Relaxed structures: P63/mmc Ta4AlC3(0001) on P3121 Te(10-10)

16 cells of Ta4AlC3(0001) on 5 of Te(10-10), with [7-5-20] along [2-423]; the film is strained by +3.7% and −4.9% in the plane and +0.8% along its normal. The learned potential PET-MAD placed the film on the substrate, for up to three pairs of terminations. DFT then relaxed up to 6 Å on each side of the interface, with the rest of the substrate held and the rest of the film rigid, and the same atoms of each slab alone.

The interface (16 Al, 48 C, 64 Ta and 90 Te atoms), relaxed in r2SCAN+rVV10:
218
Lattice="-8.9331 5.9503 0 -4.4666 -11.9007 0 0 0 48" pbc="T T F"
Te -10.651 -6.063 7.109
Te -6.184 -6.063 7.109
Te -10.651 -0.113 7.109
Te -6.185 -0.113 7.109
Te -1.718 -0.113 7.109
Te -12.331 -4.049 8.021
Te -7.864 -4.049 8.021
Te -3.398 -4.049 8.021
Te -7.864 1.902 8.021
Te -3.398 1.902 8.021
Te -6.116 -8.024 9.133
Te -10.583 -2.074 9.133
Te -6.116 -2.074 9.133
Te -1.65 -2.074 9.133
Te -6.116 3.876 9.133
Te -12.827 -5.965 11.029
Te -8.361 -5.965 11.029
Te -3.894 -5.965 11.029
Te -8.361 -0.014 11.029
Te -3.894 -0.014 11.029
Te -5.651 -9.917 12.042
Te -10.118 -3.967 12.042
Te -5.651 -3.967 12.042
Te -10.118 1.983 12.042
Te -5.651 1.983 12.042
Te -8.341 -7.934 13.069
Te -3.874 -7.934 13.069
Te -8.341 -1.983 13.069
Te -3.874 -1.983 13.069
Te -8.341 3.967 13.069
Te -10.574 -5.95 14.885
Te -6.107 -5.95 14.885
Te -10.574 0 14.885
Te -6.107 0 14.885
Te -1.641 0 14.885
Te -12.351 -3.967 15.911
Te -7.885 -3.967 15.911
Te -3.418 -3.967 15.911
Te -7.885 1.983 15.911
Te -3.418 1.983 15.911
Te -6.107 -7.934 16.937
Te -10.574 -1.983 16.937
Te -6.107 -1.983 16.937
Te -1.641 -1.983 16.937
Te -6.107 3.967 16.937
Te -12.807 -5.95 18.753
Te -8.341 -5.95 18.753
Te -3.874 -5.95 18.753
Te -8.341 0 18.753
Te -3.874 0 18.753
Te -5.651 -9.917 19.779
Te -10.118 -3.967 19.779
Te -5.651 -3.967 19.779
Te -10.118 1.983 19.779
Te -5.651 1.983 19.779
Te -8.341 -7.934 20.805
Te -3.874 -7.934 20.805
Te -8.341 -1.983 20.805
Te -3.874 -1.983 20.805
Te -8.341 3.967 20.805
Te -10.574 -5.95 22.621
Te -6.107 -5.95 22.621
Te -10.574 0 22.621
Te -6.107 0 22.621
Te -1.641 0 22.621
Te -12.351 -3.967 23.647
Te -7.885 -3.967 23.647
Te -3.418 -3.967 23.647
Te -7.885 1.983 23.647
Te -3.418 1.983 23.647
Te -10.152 -1.527 24.828
Te -10.149 -7.436 24.854
Te -5.661 -7.429 24.853
Te -5.705 -1.48 24.856
Te -1.233 -1.456 24.884
Te -8.615 0.71 25.924
Te -4.242 0.805 25.935
Te -4.181 -11.099 25.974
Te -8.614 -5.193 25.962
Te -4.097 -5.186 25.958
Te -4.452 -6.79 28.819
Te -11.252 -3.55 28.841
Te -7.003 -3.366 28.823
Te -3.52 -2.694 28.835
Te -9.931 -0.423 28.835
Te -5.863 0.136 28.841
Te -2.054 0.638 28.831
Te -7.613 -7.841 28.858
Te -10.865 -6.893 28.89
Te -8.995 2.824 28.899
Ta -3.78 -0.63 30.923
Ta -4.048 -8.793 30.989
Ta -6.09 -6.645 31.022
Ta -2.965 -5.859 30.985
Ta -4.971 -3.613 31.017
Ta -9.976 -2.137 31.037
Ta -6.899 -1.4 31.026
Ta -8.851 0.868 31.019
Ta -7.133 -9.569 31.052
Ta -9.159 -7.336 31.091
Ta -11.088 -5.143 31.088
Ta -8.003 -4.371 31.108
Ta -1.875 -2.874 31.065
Ta -0.728 0.122 31.133
Ta -5.782 1.575 31.13
Ta -7.689 3.829 31.082
C -5.445 -10.033 32.233
C -4.348 -7.071 32.236
C -6.332 -4.872 32.221
C -3.241 -4.118 32.215
C -8.28 -2.629 32.227
C -5.201 -1.872 32.175
C -2.109 -1.12 32.213
C -10.213 -0.382 32.244
C -7.146 0.371 32.234
C -4.066 1.111 32.211
C -7.428 -7.831 32.272
C -12.442 -6.342 32.302
C -9.386 -5.595 32.281
C -11.355 -3.341 32.261
C -9.094 2.587 32.281
C -6.019 3.338 32.301
Ta -5.723 -8.324 33.521
Ta -4.633 -5.309 33.501
Ta -12.729 -4.581 33.537
Ta -9.641 -3.844 33.545
Ta -6.596 -3.128 33.532
Ta -3.506 -2.337 33.489
Ta -11.592 -1.595 33.523
Ta -8.485 -0.875 33.514
Ta -5.439 -0.141 33.498
Ta -2.391 0.612 33.532
Ta -10.488 1.358 33.525
Ta -4.332 2.831 33.539
Ta -9.372 4.343 33.547
Ta -10.758 -6.82 33.561
Ta -7.691 -6.075 33.555
Ta -7.387 2.103 33.56
C -7.102 -9.533 34.88
C -4.034 -8.781 34.878
C -9.06 -7.307 34.884
C -5.983 -6.555 34.872
C -2.93 -5.804 34.87
C -11.019 -5.065 34.885
C -7.944 -4.32 34.891
C -4.869 -3.574 34.865
C -1.823 -2.838 34.869
C -9.899 -2.08 34.871
C -6.824 -1.349 34.871
C -3.753 -0.612 34.871
C -0.697 0.14 34.888
C -8.792 0.87 34.868
C -5.711 1.604 34.883
C -7.669 3.856 34.883
Ta -5.408 -10.008 36.204
Ta -7.362 -7.777 36.204
Ta -4.292 -7.033 36.204
Ta -12.387 -6.289 36.204
Ta -9.317 -5.545 36.204
Ta -6.246 -4.802 36.204
Ta -3.175 -4.058 36.204
Ta -11.271 -3.314 36.204
Ta -8.2 -2.57 36.204
Ta -5.129 -1.826 36.204
Ta -2.058 -1.083 36.204
Ta -10.154 -0.339 36.204
Ta -7.083 0.405 36.204
Ta -4.013 1.149 36.204
Ta -9.037 2.636 36.204
Ta -5.967 3.38 36.204
C -8.743 -9.002 37.5
C -5.672 -8.258 37.5
C -10.697 -6.771 37.5
C -7.626 -6.027 37.5
C -4.555 -5.283 37.5
C -12.651 -4.539 37.5
C -9.58 -3.795 37.5
C -6.509 -3.052 37.5
C -3.439 -2.308 37.5
C -11.534 -1.564 37.5
C -8.463 -0.82 37.5
C -5.393 -0.076 37.5
C -2.322 0.667 37.5
C -10.418 1.411 37.5
C -7.347 2.155 37.5
C -9.301 4.386 37.5
Ta -7.041 -9.475 38.713
Ta -3.97 -8.731 38.713
Ta -8.995 -7.243 38.713
Ta -5.924 -6.499 38.713
Ta -2.853 -5.756 38.713
Ta -10.949 -5.012 38.713
Ta -7.878 -4.268 38.713
Ta -4.808 -3.524 38.713
Ta -1.737 -2.78 38.713
Ta -9.832 -2.037 38.713
Ta -6.762 -1.293 38.713
Ta -3.691 -0.549 38.713
Ta -0.62 0.195 38.713
Ta -8.716 0.939 38.713
Ta -5.645 1.682 38.713
Ta -7.599 3.914 38.713
Al -5.339 -9.96 40.913
Al -7.293 -7.728 40.913
Al -4.223 -6.985 40.913
Al -12.318 -6.241 40.913
Al -9.248 -5.497 40.913
Al -6.177 -4.753 40.913
Al -3.106 -4.009 40.913
Al -11.202 -3.266 40.913
Al -8.131 -2.522 40.913
Al -5.06 -1.778 40.913
Al -1.989 -1.034 40.913
Al -10.085 -0.29 40.913
Al -7.014 0.453 40.913
Al -3.943 1.197 40.913
Al -8.968 2.685 40.913
Al -5.898 3.429 40.913

The strained slab of P63/mmc Ta4AlC3(0001) alone (16 Al, 48 C and 64 Ta atoms), relaxed in r2SCAN+rVV10:
128
Lattice="-8.9331 5.9503 0 -4.4666 -11.9007 0 0 0 23.04" pbc="T T F"
Ta -7.15 -9.555 6.616
Ta -4.079 -8.811 6.616
Ta -9.104 -7.324 6.616
Ta -6.033 -6.58 6.616
Ta -2.962 -5.836 6.616
Ta -11.058 -5.092 6.616
Ta -7.987 -4.349 6.616
Ta -4.916 -3.605 6.616
Ta -1.845 -2.861 6.616
Ta -9.941 -2.117 6.616
Ta -6.87 -1.374 6.616
Ta -3.8 -0.63 6.616
Ta -0.729 0.114 6.616
Ta -8.825 0.858 6.616
Ta -5.754 1.602 6.616
Ta -7.708 3.833 6.616
C -5.454 -10.034 7.77
C -7.408 -7.802 7.77
C -4.337 -7.059 7.77
C -12.433 -6.315 7.77
C -9.362 -5.571 7.77
C -6.291 -4.827 7.77
C -3.221 -4.083 7.77
C -11.316 -3.34 7.77
C -8.245 -2.596 7.77
C -5.175 -1.852 7.77
C -2.104 -1.108 7.77
C -10.2 -0.364 7.77
C -7.129 0.379 7.77
C -4.058 1.123 7.77
C -9.083 2.611 7.77
C -6.012 3.355 7.77
Ta -5.715 -8.286 9.071
Ta -10.739 -6.798 9.071
Ta -7.669 -6.054 9.071
Ta -4.598 -5.311 9.071
Ta -12.694 -4.567 9.071
Ta -9.623 -3.823 9.071
Ta -6.552 -3.079 9.071
Ta -3.481 -2.335 9.071
Ta -11.577 -1.592 9.071
Ta -8.506 -0.848 9.071
Ta -5.435 -0.104 9.071
Ta -2.365 0.64 9.071
Ta -10.46 1.383 9.071
Ta -7.389 2.127 9.071
Ta -4.319 2.871 9.071
Ta -9.344 4.359 9.071
C -7.09 -9.51 10.422
C -4.019 -8.766 10.422
C -9.044 -7.278 10.422
C -5.973 -6.535 10.422
C -2.902 -5.791 10.422
C -10.998 -5.047 10.422
C -7.927 -4.303 10.422
C -4.856 -3.559 10.422
C -1.785 -2.816 10.422
C -9.881 -2.072 10.422
C -6.81 -1.328 10.422
C -3.74 -0.584 10.422
C -0.669 0.16 10.422
C -8.764 0.903 10.422
C -5.694 1.647 10.422
C -7.648 3.879 10.422
Ta -5.389 -9.985 11.745
Ta -7.343 -7.754 11.745
Ta -4.272 -7.01 11.745
Ta -12.368 -6.267 11.745
Ta -9.297 -5.523 11.745
Ta -6.226 -4.779 11.745
Ta -3.156 -4.035 11.745
Ta -11.251 -3.291 11.745
Ta -8.18 -2.548 11.745
Ta -5.11 -1.804 11.745
Ta -2.039 -1.06 11.745
Ta -10.135 -0.316 11.745
Ta -7.064 0.428 11.745
Ta -3.993 1.171 11.745
Ta -9.018 2.659 11.745
Ta -5.947 3.403 11.745
C -8.723 -8.979 13.041
C -5.652 -8.235 13.041
C -10.677 -6.748 13.041
C -7.607 -6.004 13.041
C -4.536 -5.26 13.041
C -12.632 -4.516 13.041
C -9.561 -3.773 13.041
C -6.49 -3.029 13.041
C -3.419 -2.285 13.041
C -11.515 -1.541 13.041
C -8.444 -0.797 13.041
C -5.373 -0.054 13.041
C -2.303 0.69 13.041
C -10.398 1.434 13.041
C -7.327 2.178 13.041
C -9.282 4.409 13.041
Ta -7.021 -9.452 14.253
Ta -3.951 -8.708 14.253
Ta -8.976 -7.221 14.253
Ta -5.905 -6.477 14.253
Ta -2.834 -5.733 14.253
Ta -10.93 -4.989 14.253
Ta -7.859 -4.245 14.253
Ta -4.788 -3.502 14.253
Ta -1.717 -2.758 14.253
Ta -9.813 -2.014 14.253
Ta -6.742 -1.27 14.253
Ta -3.671 -0.526 14.253
Ta -0.601 0.218 14.253
Ta -8.696 0.961 14.253
Ta -5.626 1.705 14.253
Ta -7.58 3.936 14.253
Al -5.32 -9.937 16.453
Al -7.274 -7.706 16.453
Al -4.203 -6.962 16.453
Al -12.299 -6.218 16.453
Al -9.228 -5.474 16.453
Al -6.157 -4.73 16.453
Al -3.087 -3.987 16.453
Al -11.182 -3.243 16.453
Al -8.111 -2.499 16.453
Al -5.041 -1.755 16.453
Al -1.97 -1.012 16.453
Al -10.066 -0.268 16.453
Al -6.995 0.476 16.453
Al -3.924 1.22 16.453
Al -8.949 2.708 16.453
Al -5.878 3.451 16.453
